Relaxed surfaces of Ta3Zn3N (Fd-3m)

Miller indices refer to the conventional cell with roughly a = 11.7 Å. A slab's termination, or an adsorbate's site, needn't be the most stable one. Unless it was free, the lattice is the bulk crystal's, which may come from another functional.

A (111) slab (8 N, 24 Ta and 24 Zn atoms), relaxed in r2SCAN with the first 21 atoms held:
56
Lattice="8.179 0 0 -4.0895 7.0832 0 0 0 27.4451" pbc="T T F"
Ta -2.045 4.182 11.171
Ta -3.535 6.763 11.171
Ta -0.555 6.763 11.171
Zn -0.701 1.956 12.745
Zn 4.79 1.956 12.745
Zn 2.045 6.712 12.745
Ta 2.045 1.821 12.84
Ta 0.555 4.402 12.84
Ta 3.535 4.402 12.84
Zn -2.045 5.903 13.317
Zn 0 0 14.128
Zn 4.09 0 14.128
Zn -2.045 3.542 14.128
N 2.045 3.542 14.128
Zn 6.134 1.181 14.939
Ta 0.555 2.681 15.416
Ta 3.535 2.681 15.416
Ta 2.045 5.262 15.416
Zn 2.045 0.371 15.512
Zn -0.701 5.127 15.512
Zn 4.79 5.127 15.512
Zn 0.083 2.409 7.631
Zn 4.007 2.409 7.631
Zn 2.045 5.807 7.631
N -2.045 5.903 7.77
Zn 2.045 3.542 8.184
Ta 2.045 0.551 8.736
Ta -0.545 5.037 8.736
Ta 4.634 5.037 8.736
Zn 4.824 0.424 8.806
Zn 7.444 0.424 8.806
Zn 6.134 2.693 8.806
Ta 0.574 2.693 10.439
Ta 3.515 2.693 10.439
Ta 2.045 5.24 10.439
N 2.045 1.17 10.762
Zn 6.134 1.181 10.796
N -0.009 4.727 10.762
N 4.099 4.727 10.762
Ta 4.579 0.283 17.066
Ta 7.69 0.283 17.066
Ta 6.134 2.976 17.066
N -0.025 2.347 17.441
N 4.114 2.347 17.441
N 2.045 5.932 17.441
Zn -2.045 5.903 17.52
Ta 2.045 1.845 17.833
Ta 0.575 4.39 17.833
Ta 3.514 4.39 17.833
Ta -0.683 1.966 19.393
Ta 4.773 1.966 19.393
Ta 2.045 6.692 19.393
Zn -2.045 4.405 19.613
Zn -3.341 6.651 19.613
Zn -0.748 6.651 19.613
Zn 2.045 3.542 19.94

A (111) slab (16 N, 48 Ta and 48 Zn atoms), relaxed in r2SCAN with the first 42 atoms held:
112
Lattice="8.179 0 0 0 14.1665 0 0 0 28.2563" pbc="T T F"
Ta 6.134 1.821 11.982
Ta 4.644 4.402 11.982
Ta 7.624 4.402 11.982
Ta 2.045 8.904 11.982
Ta 0.555 11.485 11.982
Ta 3.535 11.485 11.982
Zn 2.045 4.351 13.556
Zn 0.701 6.679 13.556
Zn 3.389 6.679 13.556
Zn 6.134 11.434 13.556
Zn 4.79 13.762 13.556
Zn 7.478 13.762 13.556
Ta 0.555 2.041 13.652
Ta 3.535 2.041 13.652
Ta 6.134 6.543 13.652
Ta 4.644 9.124 13.652
Ta 7.624 9.124 13.652
Ta 2.045 13.627 13.652
Zn 6.134 3.542 14.128
Zn 2.045 10.625 14.128
N 2.045 1.181 14.939
Zn 6.134 1.181 14.939
Zn 0 4.722 14.939
Zn 4.09 4.722 14.939
Zn 2.045 8.264 14.939
N 6.134 8.264 14.939
Zn 0 11.805 14.939
Zn 4.09 11.805 14.939
Zn 2.045 5.903 15.751
Zn 6.134 12.986 15.751
Ta 0.555 0.32 16.227
Ta 3.535 0.32 16.227
Ta 2.045 2.901 16.227
Ta 4.644 7.404 16.227
Ta 7.624 7.404 16.227
Ta 6.134 9.984 16.227
Zn 4.79 2.766 16.323
Zn 7.478 2.766 16.323
Zn 6.134 5.093 16.323
Zn 0.701 9.849 16.323
Zn 3.389 9.849 16.323
Zn 2.045 12.177 16.323
Zn 2.045 5.912 7.66
Zn 2.045 3.468 8.353
Zn 4.165 7.132 8.378
Zn 8.103 7.132 8.378
Zn 0.103 0.053 8.453
Zn 3.986 0.053 8.453
Zn 6.134 10.498 8.465
N 6.134 3.553 8.566
N 2.045 10.614 8.58
Zn 2.045 1.226 9.013
Zn 6.134 8.223 9.028
Ta 4.654 2.642 9.55
Ta 7.614 2.642 9.55
Zn 6.134 0.315 9.607
Ta 6.134 5.27 9.553
Ta 0.528 9.797 9.557
Ta 3.562 9.797 9.557
Zn 4.831 12.237 9.609
Zn 7.438 12.237 9.609
Ta 2.045 12.359 9.552
Zn 0.692 5.115 9.663
Zn 3.397 5.115 9.663
Zn 2.045 7.48 9.658
Ta 2.045 2.904 11.223
Ta 4.647 7.404 11.231
Ta 7.622 7.404 11.231
Ta 0.575 0.335 11.259
Ta 3.514 0.335 11.259
Ta 6.134 9.96 11.264
N 4.094 2.369 11.574
N 8.174 2.369 11.574
Zn 2.045 5.906 11.601
N 6.134 5.9 11.579
N 0.007 9.442 11.58
N 4.083 9.442 11.58
N 2.045 12.974 11.574
Zn 6.134 12.985 11.606
Ta 6.134 0.601 17.863
Ta 0.501 5.004 17.866
Ta 3.588 5.004 17.866
Ta 2.045 7.689 17.873
Ta 4.586 12.098 17.87
Ta 7.683 12.098 17.87
Zn 6.134 3.54 18.32
N 2.045 3.561 18.273
N 0.022 7.066 18.252
N 4.067 7.066 18.252
Zn 2.045 10.625 18.325
N 6.134 10.656 18.256
N 4.11 14.159 18.278
N 8.159 14.159 18.278
Ta 0.594 2.021 18.645
Ta 3.496 2.021 18.645
Ta 6.134 6.555 18.646
Ta 4.661 9.113 18.638
Ta 7.608 9.113 18.638
Ta 2.045 13.68 18.643
Ta 2.045 4.36 20.21
Ta 0.677 6.685 20.204
Ta 3.412 6.685 20.204
Ta 6.134 11.404 20.207
Ta 4.799 13.758 20.21
Ta 7.47 13.758 20.21
Zn 6.134 2.038 20.414
Zn 4.818 4.255 20.403
Zn 7.45 4.255 20.403
Zn 2.045 9.128 20.406
Zn 0.763 11.404 20.419
Zn 3.326 11.404 20.419
Zn 6.134 8.252 20.742

A (110) slab (12 N, 36 Ta and 36 Zn atoms), relaxed in r2SCAN:
84
Lattice="8.179 0 0 0 11.5669 0 0 0 28.5702" pbc="T T F"
Zn 2.045 0.371 7.385
Zn 6.134 10.764 7.646
Zn 2.045 2.626 8.163
N 6.134 2.597 8.341
Ta 4.607 1.44 8.773
Ta 7.661 1.44 8.773
Ta 0.698 10.146 8.844
Ta 3.392 10.146 8.844
Zn 4.834 8.191 10.051
Zn 7.435 8.191 10.051
Zn 0.728 3.454 10.162
Zn 3.362 3.454 10.162
Ta 6.134 3.545 10.169
Zn 0.009 5.843 10.238
Zn 4.081 5.843 10.238
Ta 2.045 8.102 10.215
Ta 6.134 10.92 10.215
N 0.016 11.556 10.246
N 4.073 11.556 10.246
Ta 2.045 0.726 10.281
Zn 2.045 5.315 11.479
Zn 6.134 6.312 11.454
Ta 4.646 1.475 11.694
Ta 7.623 1.475 11.694
Ta 0.536 10.141 11.75
Ta 3.553 10.141 11.75
Zn 2.045 2.946 12.246
N 6.134 2.954 12.195
N 2.045 8.683 12.222
Zn 6.134 8.676 12.195
Ta 4.645 4.382 12.774
Ta 7.623 4.382 12.774
Ta 0.563 7.231 12.797
Ta 3.527 7.231 12.797
Zn 6.134 11.077 12.943
Zn 2.045 0.537 12.97
Zn 4.097 0.024 14.285
Zn 8.171 0.024 14.285
Ta 6.134 2.304 14.285
Zn 0.695 2.443 14.285
Zn 3.395 2.443 14.285
Ta 2.045 5.146 14.285
N 0.003 5.791 14.285
N 4.087 5.791 14.285
Ta 6.134 6.42 14.285
Zn 4.803 9.167 14.285
Zn 7.466 9.167 14.285
Ta 2.045 9.327 14.285
Zn 2.045 0.537 15.6
Zn 6.134 11.077 15.627
Ta 4.645 4.382 15.796
Ta 7.623 4.382 15.796
Ta 0.563 7.231 15.774
Ta 3.527 7.231 15.774
Zn 2.045 2.946 16.324
N 2.045 8.683 16.348
N 6.134 2.954 16.375
Zn 6.134 8.676 16.376
Ta 0.536 10.141 16.82
Ta 3.553 10.141 16.82
Ta 4.646 1.475 16.877
Ta 7.623 1.475 16.877
Zn 2.045 5.315 17.091
Zn 6.134 6.312 17.116
Ta 2.045 0.726 18.289
Zn 0.009 5.843 18.332
Zn 4.081 5.843 18.332
N 0.016 11.556 18.325
N 4.073 11.556 18.325
Zn 0.728 3.454 18.408
Zn 3.362 3.454 18.408
Ta 6.134 3.545 18.401
Ta 2.045 8.102 18.355
Ta 6.134 10.92 18.355
Zn 4.834 8.191 18.519
Zn 7.435 8.191 18.519
Ta 0.698 10.146 19.726
Ta 3.392 10.146 19.726
Ta 4.607 1.44 19.797
Ta 7.661 1.44 19.797
N 6.134 2.597 20.229
Zn 2.045 2.626 20.407
Zn 6.134 10.764 20.924
Zn 2.045 0.371 21.186

A (211) slab (20 N, 60 Ta and 60 Zn atoms), relaxed in r2SCAN with the first 52 atoms held:
140
Lattice="8.179 0 0 0 20.0344 0 0 0 26.7054" pbc="T T F"
Ta 0.555 2.957 11.312
Ta 3.535 2.957 11.312
Ta 0.555 7.966 11.312
Ta 3.535 7.966 11.312
Zn 6.134 1.383 11.363
Zn 0.701 14.74 11.396
Zn 3.389 14.74 11.396
Ta 6.134 9.635 11.531
Ta 6.134 14.644 11.531
Zn 2.045 0.811 12.172
N 2.045 6.678 12.172
Zn 6.134 6.678 12.172
Zn 2.045 12.545 12.172
Zn 2.045 16.695 12.172
N 6.134 16.695 12.172
Ta 6.134 3.721 12.813
Ta 6.134 18.747 12.813
Zn 0.701 18.651 12.948
Zn 3.389 18.651 12.948
Ta 0.555 5.39 13.032
Ta 3.535 5.39 13.032
Ta 0.555 10.399 13.032
Ta 3.535 10.399 13.032
Zn 6.134 11.973 12.981
N 0 3.339 13.353
N 4.09 3.339 13.353
Zn 0 13.356 13.353
Zn 4.09 13.356 13.353
Ta 4.644 1.288 13.673
Ta 7.624 1.288 13.673
Zn 2.045 14.74 13.724
Ta 4.644 16.314 13.673
Ta 7.624 16.314 13.673
Zn 4.79 8.062 13.757
Zn 7.478 8.062 13.757
Ta 2.045 2.957 13.893
Ta 2.045 7.966 13.893
Zn 2.045 0 14.533
N 6.134 0 14.533
Zn 6.134 5.867 14.533
N 2.045 10.017 14.533
Zn 6.134 10.017 14.533
Zn 6.134 14.168 14.533
Ta 2.045 12.068 15.174
Ta 2.045 17.077 15.174
Zn 2.045 5.295 15.342
Zn 4.79 11.973 15.309
Zn 7.478 11.973 15.309
Ta 4.644 3.721 15.393
Ta 7.624 3.721 15.393
Ta 4.644 18.747 15.393
Ta 7.624 18.747 15.393
Zn 6.134 19.445 7.409
Zn 2.045 5.838 7.538
N 2.045 19.724 7.695
Zn 6.134 5.255 8.225
Zn 0.688 11.961 8.179
Zn 3.401 11.961 8.179
Ta 6.134 12.002 8.24
Ta 6.134 16.967 8.315
Ta 0.53 18.671 8.408
Ta 3.559 18.671 8.408
Ta 0.554 3.801 8.511
Ta 3.535 3.801 8.511
N 0.052 16.602 8.523
N 4.038 16.602 8.523
Zn 0.048 6.719 8.648
Zn 4.042 6.719 8.648
Zn 4.79 1.298 8.82
Zn 7.479 1.298 8.82
Zn 2.045 8.227 8.828
Ta 2.045 1.219 9.019
Ta 4.738 9.721 9.009
Ta 7.531 9.721 9.009
Ta 4.663 14.641 9.002
Ta 7.605 14.641 9.002
Ta 2.045 16.305 9.245
Zn 2.045 13.461 9.637
N 2.045 3.263 9.835
Zn 6.134 3.279 9.791
Zn 6.134 7.483 9.761
N 6.134 13.332 9.835
Zn 6.134 19.246 9.886
Ta 2.045 5.345 10.512
Ta 2.045 10.418 10.467
Zn 4.791 5.3 10.6
Zn 7.477 5.3 10.6
Ta 4.602 12.123 10.715
Ta 7.667 12.123 10.715
Ta 4.624 17.075 10.708
Ta 7.644 17.075 10.708
Zn 2.045 18.624 10.66
Zn 0.015 0.024 10.964
Zn 4.075 0.024 10.964
N 4.099 10.026 10.985
N 8.17 10.026 10.985
Zn 0.061 6.688 15.716
Zn 4.028 6.688 15.716
N 0.009 16.701 15.737
N 4.081 16.701 15.737
Zn 6.134 8.061 15.97
Ta 0.537 9.587 16.005
Ta 3.552 9.587 16.005
Zn 0.707 1.396 16.088
Zn 3.383 1.396 16.088
Ta 0.53 14.625 16.071
Ta 3.56 14.625 16.071
Ta 6.134 1.317 16.232
Ta 6.134 16.316 16.169
N 6.134 3.416 16.917
N 2.045 13.327 16.883
Zn 2.045 19.212 16.906
Zn 2.045 3.424 16.953
Zn 6.134 13.256 17.008
Zn 2.045 7.362 17.238
Ta 6.134 5.584 17.359
Ta 6.134 10.399 17.465
Ta 0.541 12.04 17.7
Ta 3.548 12.04 17.7
Ta 0.522 17.012 17.763
Ta 3.567 17.012 17.763
Zn 6.134 18.603 17.819
Zn 0.588 5.365 17.914
Zn 3.502 5.365 17.914
Zn 4.127 20.013 18.053
Zn 8.142 20.013 18.053
Ta 4.628 2.836 18.197
Ta 7.641 2.836 18.197
Ta 4.717 8.03 18.182
Ta 7.551 8.03 18.182
N 4.165 10.07 18.207
N 8.104 10.07 18.207
Ta 2.045 9.792 18.299
Zn 2.045 1.405 18.469
Ta 2.045 14.581 18.528
Zn 4.773 14.442 18.698
Zn 7.495 14.442 18.698
N 2.045 16.525 18.95
Zn 6.134 16.46 18.945
Zn 6.134 0.876 19.222

A (100) slab (8 N, 24 Ta and 24 Zn atoms), relaxed in r2SCAN with the first 21 atoms held:
56
Lattice="8.179 0 0 0 8.179 0 0 0 25.6822" pbc="T T F"
Ta 2.045 4.09 11.126
Zn 4.79 4.09 11.292
Zn 7.478 4.09 11.292
N 2.045 2.045 11.788
Zn 6.134 2.045 11.788
N 2.045 6.134 11.788
Zn 6.134 6.134 11.788
Zn 4.79 0 12.283
Zn 7.478 0 12.283
Ta 2.045 0 12.449
Ta 0.555 2.6 13.233
Ta 3.535 2.6 13.233
Ta 0.555 5.579 13.233
Ta 3.535 5.579 13.233
Ta 6.134 4.09 14.018
Zn 6.134 1.344 14.184
Zn 6.134 6.835 14.184
Zn 0 0 14.679
Zn 4.09 0 14.679
N 0 4.09 14.679
N 4.09 4.09 14.679
Ta 4.677 1.363 7.54
Ta 7.592 1.363 7.54
Ta 4.677 6.816 7.54
Ta 7.592 6.816 7.54
Zn 2.045 2.7 8.034
Zn 2.045 5.479 8.034
Ta 2.045 0 8.283
Zn 0.146 4.09 8.842
Zn 3.944 4.09 8.842
N 0.002 0 8.982
N 4.087 0 8.982
Zn 6.134 2.806 9.335
Zn 6.134 5.373 9.335
Ta 6.134 0 9.641
Ta 0.568 1.531 10.316
Ta 3.521 1.531 10.316
Ta 0.568 6.648 10.316
Ta 3.521 6.648 10.316
Zn 2.045 1.342 15.137
Zn 2.045 6.837 15.137
Ta 2.045 4.09 15.235
Ta 4.56 2.539 16.129
Ta 7.709 2.539 16.129
Ta 4.56 5.64 16.129
Ta 7.709 5.64 16.129
Ta 6.134 0 16.8
Zn 0.702 0 17.093
Zn 3.388 0 17.093
N 6.134 2.022 17.431
N 6.134 6.157 17.431
Zn 2.045 2.087 17.488
Zn 2.045 6.092 17.488
Ta 6.134 4.09 17.841
Zn 0.78 4.09 18.074
Zn 3.309 4.09 18.074
